Relaxed structures from a DFT study of the reaction InCH3(g) → InCH3* (adsorption of a growth species) on clean GaN(0001)-2×2 with Ga adatoms

They can include metastable forms and reference structures, such as a clean host or a free molecule. Learned potentials proposed many of the starting structures, and made any amorphous part.

A slab (B3CF9Ga51H12InN48), relaxed in r2SCAN+rVV10 with the first 45 atoms held:
125
Lattice="11.0051 0 0 -5.5026 9.5307 0 0 0 27.5" pbc="T T F"
F 3.091 1.156 6
F 8.459 2.099 6
F -0.544 3.099 6
F -2.412 4.332 6
F 2.956 5.276 6
F 4.958 6.276 6
F 3.091 7.509 6
F -2.546 8.453 6
F -0.544 9.453 6
B 3.668 0 6.457
B -1.834 3.177 6.457
B 3.668 6.354 6.457
H 9.171 0 6.987
H 0.917 1.588 6.987
H 6.42 1.588 6.987
H 3.668 3.177 6.987
H 0.917 4.765 6.987
H 6.42 4.765 6.987
H -1.834 6.354 6.987
H -4.585 7.942 6.987
H 0.917 7.942 6.987
N 3.668 0 7.997
N 9.171 0 7.997
N 0.917 1.588 7.997
N 6.42 1.588 7.997
N -1.834 3.177 7.997
N 3.668 3.177 7.997
N 0.917 4.765 7.997
N 6.42 4.765 7.997
N -1.834 6.354 7.997
N 3.668 6.354 7.997
N -4.585 7.942 7.997
N 0.917 7.942 7.997
Ga 1.834 0 8.635
Ga 7.337 0 8.635
Ga -0.917 1.588 8.635
Ga 4.586 1.588 8.635
Ga 1.834 3.177 8.635
Ga 7.337 3.177 8.635
Ga -0.917 4.765 8.635
Ga 4.585 4.765 8.635
Ga -3.668 6.354 8.635
Ga 1.834 6.354 8.635
Ga -0.917 7.942 8.635
Ga 4.585 7.942 8.635
N 1.826 0.004 10.582
N -0.906 1.581 10.578
N 4.586 1.596 10.576
N 1.832 3.173 10.575
N 7.328 3.18 10.574
N -0.914 4.775 10.576
N 4.59 4.761 10.573
N 1.825 6.357 10.581
N 7.336 6.353 10.565
N -0.909 7.937 10.583
N 4.59 7.946 10.578
N 1.832 9.524 10.57
Ga 3.668 0 11.209
Ga 9.173 0 11.22
Ga 6.42 1.589 11.216
Ga -1.834 3.176 11.199
Ga 3.671 3.184 11.228
Ga 0.917 4.767 11.225
Ga 6.416 4.769 11.236
Ga 3.669 6.349 11.213
Ga -1.839 6.356 11.228
Ga -4.582 7.941 11.23
Ga 0.919 1.586 11.251
Ga 0.917 7.939 11.251
N 6.423 1.585 13.145
N 9.171 3.174 13.136
N 3.67 -0.001 13.157
N 9.167 0.004 13.155
N 0.921 1.586 13.221
N 3.67 3.189 13.165
N 0.918 4.763 13.165
N 6.416 4.774 13.174
N 3.668 6.345 13.154
N -1.848 6.358 13.165
N -4.577 7.937 13.164
N 0.919 7.939 13.221
Ga 7.352 0.029 13.816
Ga 4.59 1.595 13.792
Ga 10.054 1.592 13.812
Ga 1.853 3.202 13.822
Ga 7.338 3.178 13.794
Ga -0.928 4.763 13.792
Ga 1.857 6.321 13.825
Ga -0.95 7.939 13.817
Ga 4.586 7.939 13.799
Ga -3.649 9.497 13.826
Ga 4.588 4.773 13.85
Ga 7.33 6.353 13.857
N 4.601 1.602 15.687
N 7.344 3.166 15.702
N -0.936 4.758 15.685
N 4.583 7.946 15.674
N 7.352 0.017 15.793
N 10.063 1.584 15.79
N 1.845 3.196 15.802
N 4.575 4.777 15.79
N 1.837 6.313 15.808
N -3.673 6.367 15.795
N -0.941 7.942 15.798
N -3.634 9.508 15.809
Ga 0.918 1.578 16.105
Ga 0.923 7.935 16.105
Ga 3.708 0.025 16.542
Ga 6.431 1.62 16.46
Ga 3.692 3.196 16.504
Ga 9.138 3.183 16.466
Ga 0.874 4.745 16.544
Ga 6.418 4.767 16.47
Ga -1.861 6.341 16.508
Ga 3.69 6.364 16.536
Ga 6.401 7.929 16.535
Ga 3.684 9.505 16.561
Ga 4.581 1.634 18.195
Ga -0.958 4.79 18.197
Ga 4.596 7.926 18.198
In 6.935 3.812 18.796
H 7.923 2.405 20.899
C 7.285 3.287 20.862
H 6.34 3.074 21.361
H 7.78 4.115 21.37

A slab (B3CF9Ga51H12InN48), relaxed in r2SCAN+rVV10 with the first 45 atoms held:
125
Lattice="11.0051 0 0 -5.5026 9.5307 0 0 0 27.5" pbc="T T F"
F 3.091 1.156 6
F 8.459 2.099 6
F -0.544 3.099 6
F -2.412 4.332 6
F 2.956 5.276 6
F 4.958 6.276 6
F 3.091 7.509 6
F -2.546 8.453 6
F -0.544 9.453 6
B 3.668 0 6.457
B -1.834 3.177 6.457
B 3.668 6.354 6.457
H 9.171 0 6.987
H 0.917 1.588 6.987
H 6.42 1.588 6.987
H 3.668 3.177 6.987
H 0.917 4.765 6.987
H 6.42 4.765 6.987
H -1.834 6.354 6.987
H -4.585 7.942 6.987
H 0.917 7.942 6.987
N 3.668 0 7.997
N 9.171 0 7.997
N 0.917 1.588 7.997
N 6.42 1.588 7.997
N -1.834 3.177 7.997
N 3.668 3.177 7.997
N 0.917 4.765 7.997
N 6.42 4.765 7.997
N -1.834 6.354 7.997
N 3.668 6.354 7.997
N -4.585 7.942 7.997
N 0.917 7.942 7.997
Ga 1.834 0 8.635
Ga 7.337 0 8.635
Ga -0.917 1.588 8.635
Ga 4.586 1.588 8.635
Ga 1.834 3.177 8.635
Ga 7.337 3.177 8.635
Ga -0.917 4.765 8.635
Ga 4.585 4.765 8.635
Ga -3.668 6.354 8.635
Ga 1.834 6.354 8.635
Ga -0.917 7.942 8.635
Ga 4.585 7.942 8.635
N 1.826 0.003 10.574
N -0.91 1.583 10.573
N 4.588 1.595 10.578
N 1.833 3.174 10.565
N 7.329 3.18 10.583
N -0.915 4.769 10.576
N 4.595 4.76 10.58
N 7.335 6.349 10.57
N 1.825 6.359 10.579
N -0.907 7.937 10.58
N 4.587 7.95 10.576
N 1.832 9.528 10.575
Ga 9.175 0.007 11.23
Ga 0.914 1.588 11.241
Ga 6.419 1.59 11.226
Ga -1.831 3.171 11.214
Ga 3.666 3.18 11.223
Ga 0.918 4.765 11.222
Ga 6.42 4.764 11.25
Ga -1.833 6.355 11.222
Ga 3.668 6.354 11.205
Ga -4.584 7.945 11.221
Ga 0.918 7.941 11.25
Ga -1.838 9.529 11.206
N 3.668 6.349 13.148
N -1.841 9.527 13.148
N 9.174 0.013 13.165
N 0.915 1.59 13.181
N 6.42 1.587 13.17
N 3.659 3.181 13.158
N 9.176 3.164 13.156
N 0.922 4.762 13.151
N 6.422 4.766 13.219
N -1.837 6.359 13.157
N -4.581 7.943 13.15
N 0.92 7.943 13.219
Ga 7.361 0.025 13.82
Ga 4.571 1.587 13.786
Ga 1.827 3.18 13.835
Ga 7.363 3.152 13.815
Ga -0.915 4.761 13.796
Ga 4.553 4.765 13.815
Ga 1.852 6.319 13.816
Ga -3.652 6.388 13.821
Ga -0.95 7.946 13.815
Ga 4.587 7.943 13.796
Ga -3.674 9.527 13.827
Ga -0.912 1.59 13.864
N 4.562 1.588 15.692
N -0.917 4.766 15.672
N 4.586 7.941 15.673
N 7.35 0.025 15.801
N 10.086 1.589 15.809
N 1.835 3.197 15.759
N 7.35 3.15 15.798
N 4.562 4.763 15.798
N 1.856 6.331 15.79
N -3.648 6.375 15.793
N -0.94 7.945 15.798
N -3.667 9.51 15.751
Ga 6.426 4.77 16.104
Ga 0.923 7.935 16.104
Ga 3.638 0.01 16.471
Ga 0.921 1.587 16.479
Ga 6.399 1.587 16.485
Ga -1.803 3.182 16.54
Ga 3.639 3.167 16.472
Ga 0.903 4.75 16.511
Ga 6.407 7.959 16.509
Ga 3.7 9.526 16.54
Ga -1.818 6.326 16.558
Ga 3.685 6.382 16.559
Ga 4.679 1.593 18.2
Ga -0.896 4.75 18.197
Ga 4.608 7.959 18.196
In 1.952 1.551 18.834
C 2.162 1.51 20.989
H 2.617 0.566 21.289
H 2.791 2.335 21.32
H 1.177 1.599 21.445

A slab (B3CF9Ga51H12InN48), relaxed in r2SCAN+rVV10 with the first 45 atoms held:
125
Lattice="11.0051 0 0 -5.5026 9.5307 0 0 0 27.5" pbc="T T F"
F 3.091 1.156 6
F 8.459 2.099 6
F -0.544 3.099 6
F -2.412 4.332 6
F 2.956 5.276 6
F 4.958 6.276 6
F 3.091 7.509 6
F -2.546 8.453 6
F -0.544 9.453 6
B 3.668 0 6.457
B -1.834 3.177 6.457
B 3.668 6.354 6.457
H 9.171 0 6.987
H 0.917 1.588 6.987
H 6.42 1.588 6.987
H 3.668 3.177 6.987
H 0.917 4.765 6.987
H 6.42 4.765 6.987
H -1.834 6.354 6.987
H -4.585 7.942 6.987
H 0.917 7.942 6.987
N 3.668 0 7.997
N 9.171 0 7.997
N 0.917 1.588 7.997
N 6.42 1.588 7.997
N -1.834 3.177 7.997
N 3.668 3.177 7.997
N 0.917 4.765 7.997
N 6.42 4.765 7.997
N -1.834 6.354 7.997
N 3.668 6.354 7.997
N -4.585 7.942 7.997
N 0.917 7.942 7.997
Ga 1.834 0 8.635
Ga 7.337 0 8.635
Ga -0.917 1.588 8.635
Ga 4.586 1.588 8.635
Ga 1.834 3.177 8.635
Ga 7.337 3.177 8.635
Ga -0.917 4.765 8.635
Ga 4.585 4.765 8.635
Ga -3.668 6.354 8.635
Ga 1.834 6.354 8.635
Ga -0.917 7.942 8.635
Ga 4.585 7.942 8.635
N 1.823 0.006 10.578
N -0.91 1.584 10.581
N 4.592 1.596 10.576
N 1.832 3.173 10.575
N 7.328 3.181 10.583
N -0.911 4.77 10.576
N 4.593 4.759 10.582
N 7.332 6.348 10.57
N 1.828 6.355 10.573
N -0.909 7.937 10.573
N 4.586 7.948 10.578
N 1.834 9.53 10.565
Ga 3.668 0 11.199
Ga 9.168 0.003 11.23
Ga 6.424 1.585 11.228
Ga -1.834 3.177 11.209
Ga 3.67 3.178 11.226
Ga 0.922 4.771 11.229
Ga -1.834 6.355 11.216
Ga 3.664 6.352 11.214
Ga -4.586 7.944 11.22
Ga 0.922 7.941 11.236
Ga 0.914 1.588 11.251
Ga 6.417 4.763 11.251
N -1.838 6.355 13.144
N -1.837 9.53 13.135
N 9.162 0.005 13.163
N 0.913 1.591 13.221
N 6.43 1.579 13.165
N -1.836 3.178 13.156
N 3.666 3.176 13.166
N 0.927 4.773 13.165
N 6.416 4.765 13.221
N 3.661 6.349 13.155
N -4.58 7.941 13.155
N 0.927 7.944 13.174
Ga 4.589 1.577 13.792
Ga 10.049 1.589 13.826
Ga 7.351 3.147 13.817
Ga 1.846 3.207 13.822
Ga -0.914 4.773 13.792
Ga 4.546 4.769 13.826
Ga -3.65 6.382 13.817
Ga -0.916 7.943 13.794
Ga 4.583 7.941 13.799
Ga -3.648 9.503 13.811
Ga 1.838 6.36 13.853
Ga 1.837 9.524 13.857
N 4.59 1.567 15.687
N -0.913 4.784 15.685
N -0.931 7.942 15.701
N 4.59 7.942 15.673
N 7.351 0.003 15.795
N 10.051 1.607 15.809
N 1.845 3.197 15.802
N 7.349 3.157 15.798
N 4.549 4.747 15.809
N -3.659 6.376 15.792
N 1.848 6.351 15.793
N -3.659 9.509 15.789
Ga 0.908 1.585 16.105
Ga 6.411 4.768 16.104
Ga 6.424 1.56 16.506
Ga 3.671 3.129 16.541
Ga -1.831 3.225 16.545
Ga 0.919 4.796 16.509
Ga -1.81 6.38 16.468
Ga 3.666 6.378 16.537
Ga 0.918 7.942 16.473
Ga -1.812 9.504 16.462
Ga 3.667 9.507 16.536
Ga 6.391 7.942 16.558
Ga 4.629 1.573 18.197
Ga -0.875 4.79 18.197
Ga 4.572 7.943 18.197
In -0.171 7.986 18.797
C -0.799 7.951 20.864
H -1.88 8.071 20.914
H -0.518 7.002 21.321
H -0.317 8.766 21.405

A slab (B3CF9Ga51H12InN48), relaxed in r2SCAN+rVV10 with the first 45 atoms held:
125
Lattice="11.0051 0 0 -5.5026 9.5307 0 0 0 27.5" pbc="T T F"
F 3.091 1.156 6
F 8.459 2.099 6
F -0.544 3.099 6
F -2.412 4.332 6
F 2.956 5.276 6
F 4.958 6.276 6
F 3.091 7.509 6
F -2.546 8.453 6
F -0.544 9.453 6
B 3.668 0 6.457
B -1.834 3.177 6.457
B 3.668 6.354 6.457
H 9.171 0 6.987
H 0.917 1.588 6.987
H 6.42 1.588 6.987
H 3.668 3.177 6.987
H 0.917 4.765 6.987
H 6.42 4.765 6.987
H -1.834 6.354 6.987
H -4.585 7.942 6.987
H 0.917 7.942 6.987
N 3.668 0 7.997
N 9.171 0 7.997
N 0.917 1.588 7.997
N 6.42 1.588 7.997
N -1.834 3.177 7.997
N 3.668 3.177 7.997
N 0.917 4.765 7.997
N 6.42 4.765 7.997
N -1.834 6.354 7.997
N 3.668 6.354 7.997
N -4.585 7.942 7.997
N 0.917 7.942 7.997
Ga 1.834 0 8.635
Ga 7.337 0 8.635
Ga -0.917 1.588 8.635
Ga 4.586 1.588 8.635
Ga 1.834 3.177 8.635
Ga 7.337 3.177 8.635
Ga -0.917 4.765 8.635
Ga 4.585 4.765 8.635
Ga -3.668 6.354 8.635
Ga 1.834 6.354 8.635
Ga -0.917 7.942 8.635
Ga 4.585 7.942 8.635
N 1.827 0 10.58
N 7.336 0 10.572
N -0.913 1.582 10.58
N 4.59 1.592 10.576
N 1.831 3.171 10.569
N 7.331 3.178 10.58
N -0.916 4.771 10.576
N 4.596 4.76 10.577
N -3.668 6.353 10.572
N 1.824 6.36 10.577
N -0.913 7.938 10.58
N 4.59 7.951 10.576
Ga 3.668 0.001 11.214
Ga 9.171 0 11.23
Ga 0.913 1.58 11.242
Ga 6.419 1.591 11.231
Ga -1.833 3.177 11.214
Ga 3.671 3.177 11.216
Ga 0.915 4.767 11.216
Ga 6.426 4.764 11.242
Ga -1.832 6.354 11.231
Ga 3.669 6.355 11.199
Ga -4.586 7.942 11.23
Ga 0.913 7.947 11.242
N 3.667 3.179 13.148
N 0.92 4.765 13.149
N 3.668 6.353 13.139
N 3.668 0.003 13.162
N 0.91 1.576 13.201
N 6.418 1.59 13.17
N -1.831 3.178 13.162
N 6.434 4.767 13.2
N -1.832 6.353 13.171
N 6.419 7.938 13.17
N 0.911 7.955 13.2
N 3.665 9.528 13.17
Ga 7.35 0.029 13.832
Ga 4.579 1.597 13.83
Ga 10.054 1.588 13.827
Ga 1.842 3.19 13.787
Ga 7.356 3.151 13.828
Ga -0.907 4.764 13.831
Ga 4.568 4.768 13.786
Ga 1.845 6.34 13.786
Ga -3.65 6.379 13.832
Ga -0.949 7.946 13.828
Ga 4.58 7.932 13.826
Ga -3.652 9.501 13.827
N 4.564 1.627 15.729
N 1.831 3.171 15.735
N -0.872 4.766 15.729
N 4.586 4.768 15.739
N 1.836 6.355 15.738
N 4.566 7.909 15.724
N 7.342 0.037 15.806
N 10.049 1.579 15.803
N 7.364 3.152 15.802
N -3.639 6.377 15.806
N -0.952 7.953 15.803
N -3.658 9.492 15.803
Ga 0.905 1.568 16.086
Ga 6.437 4.765 16.088
Ga 0.908 7.957 16.087
Ga 3.653 3.201 16.498
Ga 0.947 4.764 16.499
Ga 3.656 6.332 16.513
Ga 3.67 0.028 16.585
Ga 6.395 1.605 16.586
Ga -1.812 3.192 16.585
Ga -1.808 6.341 16.587
Ga 6.397 7.926 16.577
Ga 3.666 9.503 16.577
Ga 4.602 1.556 18.329
Ga -0.955 4.761 18.328
Ga 4.604 7.974 18.307
In 2.724 4.723 18.668
C 2.728 4.732 20.827
H 2.309 3.795 21.191
H 3.75 4.838 21.189
H 2.125 5.564 21.188

A slab (B3CF9Ga51H12InN48), relaxed in r2SCAN+rVV10 with the first 45 atoms held:
125
Lattice="11.0051 0 0 -5.5026 9.5307 0 0 0 27.5" pbc="T T F"
F 3.091 1.156 6
F 8.459 2.099 6
F -0.544 3.099 6
F -2.412 4.332 6
F 2.956 5.276 6
F 4.958 6.276 6
F 3.091 7.509 6
F -2.546 8.453 6
F -0.544 9.453 6
B 3.668 0 6.457
B -1.834 3.177 6.457
B 3.668 6.354 6.457
H 9.171 0 6.987
H 0.917 1.588 6.987
H 6.42 1.588 6.987
H 3.668 3.177 6.987
H 0.917 4.765 6.987
H 6.42 4.765 6.987
H -1.834 6.354 6.987
H -4.585 7.942 6.987
H 0.917 7.942 6.987
N 3.668 0 7.997
N 9.171 0 7.997
N 0.917 1.588 7.997
N 6.42 1.588 7.997
N -1.834 3.177 7.997
N 3.668 3.177 7.997
N 0.917 4.765 7.997
N 6.42 4.765 7.997
N -1.834 6.354 7.997
N 3.668 6.354 7.997
N -4.585 7.942 7.997
N 0.917 7.942 7.997
Ga 1.834 0 8.635
Ga 7.337 0 8.635
Ga -0.917 1.588 8.635
Ga 4.586 1.588 8.635
Ga 1.834 3.177 8.635
Ga 7.337 3.177 8.635
Ga -0.917 4.765 8.635
Ga 4.585 4.765 8.635
Ga -3.668 6.354 8.635
Ga 1.834 6.354 8.635
Ga -0.917 7.942 8.635
Ga 4.585 7.942 8.635
N 1.828 0.001 10.58
N -0.906 1.583 10.577
N 4.586 1.595 10.576
N 1.835 3.176 10.572
N 7.326 3.183 10.577
N -0.913 4.774 10.576
N 4.59 4.761 10.58
N -3.669 6.354 10.572
N 1.827 6.354 10.58
N -0.913 7.936 10.58
N 4.59 7.946 10.576
N 1.83 9.524 10.569
Ga 3.669 0 11.214
Ga 9.173 0 11.216
Ga 0.924 1.588 11.242
Ga 6.418 1.59 11.216
Ga -1.834 3.178 11.199
Ga 3.671 3.178 11.231
Ga 0.916 4.765 11.23
Ga 6.416 4.771 11.243
Ga -1.834 6.354 11.231
Ga 3.668 6.354 11.215
Ga -4.586 7.945 11.231
Ga 0.913 7.934 11.243
N 9.169 0.002 13.149
N 6.423 1.588 13.149
N 9.17 3.176 13.139
N 3.672 0.002 13.162
N 0.931 1.59 13.2
N 3.67 3.176 13.17
N 0.916 4.762 13.17
N 6.413 4.779 13.201
N -1.837 6.352 13.171
N 3.667 6.357 13.162
N -4.587 7.944 13.17
N 0.91 7.93 13.201
Ga 7.344 0.013 13.788
Ga 4.596 1.588 13.83
Ga 10.071 1.592 13.785
Ga 1.852 3.203 13.833
Ga 7.348 3.163 13.787
Ga -0.923 4.755 13.828
Ga 4.553 4.769 13.828
Ga 1.85 6.325 13.827
Ga -3.655 6.383 13.833
Ga -0.951 7.942 13.828
Ga 4.579 7.95 13.828
Ga -3.649 9.505 13.827
N -0.917 1.591 15.737
N 4.629 1.59 15.729
N 7.338 3.178 15.739
N -0.937 4.731 15.726
N 4.565 7.98 15.727
N 1.831 9.525 15.736
N 1.863 3.2 15.806
N 4.55 4.776 15.804
N 1.844 6.316 15.803
N -3.663 6.391 15.808
N -0.956 7.933 15.804
N -3.641 9.506 15.801
Ga 0.934 1.588 16.088
Ga 6.41 4.78 16.087
Ga 0.905 7.923 16.089
Ga 9.156 0.024 16.495
Ga 6.449 1.587 16.502
Ga 9.158 3.154 16.514
Ga 3.691 0.017 16.587
Ga 3.695 3.162 16.588
Ga 0.895 4.749 16.579
Ga -1.836 6.327 16.58
Ga 3.669 6.381 16.582
Ga 6.396 7.96 16.583
Ga 4.551 1.585 18.332
Ga -0.897 4.798 18.311
Ga 4.603 7.907 18.323
In 8.242 1.543 18.668
C 8.258 1.564 20.828
H 7.923 0.597 21.202
H 9.269 1.76 21.181
H 7.589 2.344 21.187
